Relaxed crystal structures

Mn3N (P-6m2), relaxed in PBEsol:
{"group": "P-6m2", "cell": {"a": 2.547, "c": 6.463}, "sites": [["Mn", "2h", "1/3", "2/3", 0.1931], ["Mn", "1f", "2/3", "1/3", 0.5], ["N", "1a", 0, 0, 0]]}

Mn5N (P-6m2), relaxed in PBEsol:
{"group": "P-6m2", "cell": {"a": 2.519, "c": 10.285}, "sites": [["Mn", "2h", "1/3", "2/3", 0.122], ["Mn", "2i", "2/3", "1/3", 0.3103], ["Mn", "1d", "1/3", "2/3", 0.5], ["N", "1e", "2/3", "1/3", 0]]}

Mn3N (Amm2), relaxed in r2SCAN:
{"group": "Amm2", "cell": {"a": 6.872, "b": 2.938, "c": 4.759}, "sites": [["Mn", "2a", 0, 0, 0], ["Mn", "4c", 0.3178, 0, 0.3898], ["N", "2b", 0.5, 0, 0.72]]}
